Relaxed structures: R-3m CdCl2(0001) on Fm-3m BaS(100)

5 cells of CdCl2(0001) on 3 of BaS(100), with [10-10] along [001]; the film is strained by −0.2% and −4.0% in the plane and +2.2% along its normal. The learned potential PET-MAD placed the film on the substrate, for up to three pairs of terminations. DFT then relaxed up to 6 Å on each side of the interface, with the rest of the substrate held and the rest of the film rigid, and the same atoms of each slab alone.

The interface (18 Ba, 20 Cd, 40 Cl and 18 S atoms), relaxed in r2SCAN+rVV10:
96
Lattice="4.517 4.517 0 -9.034 4.517 0 0 0 53.76" pbc="T T F"
S 0.002 0.002 6.959
Ba -2.255 2.259 6.953
S -4.515 4.519 6.959
S 0.002 4.519 6.959
Ba -6.772 6.776 6.953
Ba -2.255 6.776 6.953
Ba 0.004 0.004 10.093
S -2.257 2.264 10.085
S 2.26 2.264 10.085
Ba -4.513 4.521 10.093
Ba 0.004 4.521 10.093
S -2.257 6.781 10.085
S 0 0 13.301
Ba -2.259 2.258 13.301
Ba 2.259 2.259 13.301
S -4.517 4.517 13.301
S 0 4.517 13.301
Ba -2.259 6.775 13.301
Ba 0 0 16.495
S -2.259 2.258 16.495
S 2.259 2.259 16.495
Ba -4.517 4.517 16.495
Ba 0 4.517 16.495
S -2.259 6.775 16.495
Ba -2.26 2.257 19.699
S -4.517 4.515 19.713
S 0.001 4.515 19.714
Ba -6.777 6.772 19.697
Ba -2.258 6.772 19.7
S -4.519 9.03 19.707
S -2.255 2.257 22.827
S -6.787 6.76 22.822
S -2.259 6.772 22.827
Ba -4.516 9.032 22.843
Ba -4.518 4.512 22.858
Ba -0.002 4.511 22.859
Cl -5.497 7.886 26.047
Cl -0.126 2.443 26.054
Cl -6.415 4.236 26.05
Cl -2.847 5.081 26.104
Cl 0.731 6.011 26.114
Cd -1.635 0.912 27.541
Cd -7.053 6.333 27.48
Cd -3.433 7.23 27.526
Cd -4.359 3.614 27.62
Cd -0.739 4.504 27.628
Cl 1.395 3.882 29.023
Cl -8.555 4.822 28.998
Cl -4.978 5.746 29.017
Cl -2.253 2.97 29.062
Cl -1.38 6.62 29.057
Cl -1.594 0.946 32.018
Cl -4.304 3.656 32.018
Cl -0.691 4.56 32.018
Cl -7.014 6.367 32.018
Cl -3.401 7.27 32.018
Cd -2.209 3.043 33.499
Cd 1.404 3.946 33.499
Cd -8.533 4.849 33.499
Cd -4.92 5.753 33.499
Cd -1.306 6.656 33.499
Cl -0.113 2.429 34.98
Cl -6.437 4.236 34.98
Cl -2.823 5.139 34.98
Cl 0.79 6.043 34.98
Cl -5.534 7.849 34.98
Cl -2.196 3.054 37.94
Cl 1.417 3.958 37.94
Cl -8.52 4.861 37.94
Cl -4.907 5.764 37.94
Cl -1.293 6.668 37.94
Cd -0.102 2.44 39.421
Cd -6.425 4.247 39.421
Cd -2.812 5.151 39.421
Cd 0.802 6.054 39.421
Cd -5.522 7.861 39.421
Cl -1.619 0.923 40.902
Cl -4.329 3.634 40.902
Cl -0.716 4.537 40.902
Cl -7.039 6.344 40.902
Cl -3.426 7.247 40.902
Cl -0.068 2.473 43.871
Cl -6.391 4.28 43.871
Cl -2.778 5.183 43.871
Cl 0.836 6.087 43.871
Cl -5.488 7.893 43.871
Cd -1.586 0.956 45.349
Cd -4.297 3.666 45.349
Cd -0.683 4.569 45.349
Cd -7.007 6.376 45.349
Cd -3.393 7.279 45.349
Cl -2.2 3.053 46.831
Cl 1.414 3.956 46.831
Cl -8.524 4.859 46.831
Cl -4.91 5.763 46.831
Cl -1.297 6.666 46.831

The strained slab of R-3m CdCl2(0001) alone (20 Cd and 40 Cl atoms), relaxed in r2SCAN+rVV10:
60
Lattice="4.517 4.517 0 -9.034 4.517 0 0 0 34.56" pbc="T T F"
Cl -0.127 2.41 6.897
Cl -6.448 4.217 6.897
Cl -2.836 5.12 6.897
Cl 0.778 6.024 6.898
Cl -5.545 7.831 6.895
Cd -1.641 0.894 8.385
Cd -4.351 3.605 8.384
Cd -0.736 4.508 8.382
Cd -7.061 6.315 8.38
Cd -3.446 7.219 8.381
Cl -2.253 2.992 9.86
Cl 1.359 3.894 9.86
Cl -8.577 4.798 9.86
Cl -4.962 5.703 9.859
Cl -1.35 6.605 9.86
Cl -1.599 0.935 12.851
Cl -4.309 3.645 12.851
Cl -0.696 4.549 12.851
Cl -7.02 6.355 12.851
Cl -3.406 7.259 12.851
Cd -2.215 3.031 14.333
Cd 1.399 3.935 14.333
Cd -8.539 4.838 14.333
Cd -4.925 5.742 14.333
Cd -1.311 6.645 14.333
Cl -0.119 2.418 15.813
Cl -6.442 4.225 15.813
Cl -2.829 5.128 15.813
Cl 0.785 6.031 15.813
Cl -5.539 7.838 15.813
Cl -2.201 3.043 18.774
Cl 1.412 3.946 18.774
Cl -8.525 4.85 18.774
Cl -4.912 5.753 18.774
Cl -1.298 6.656 18.774
Cd -0.107 2.429 20.255
Cd -6.431 4.236 20.255
Cd -2.817 5.139 20.255
Cd 0.797 6.043 20.255
Cd -5.527 7.849 20.255
Cl -1.624 0.912 21.735
Cl -4.334 3.622 21.735
Cl -0.721 4.526 21.735
Cl -7.045 6.332 21.735
Cl -3.431 7.236 21.735
Cl -0.073 2.462 24.704
Cl -6.397 4.269 24.704
Cl -2.783 5.172 24.704
Cl 0.831 6.075 24.704
Cl -5.493 7.882 24.704
Cd -1.592 0.944 26.182
Cd -4.302 3.654 26.182
Cd -0.688 4.558 26.182
Cd -7.012 6.365 26.182
Cd -3.398 7.268 26.182
Cl -2.205 3.041 27.665
Cl 1.408 3.945 27.665
Cl -8.529 4.848 27.665
Cl -4.915 5.752 27.665
Cl -1.302 6.655 27.665
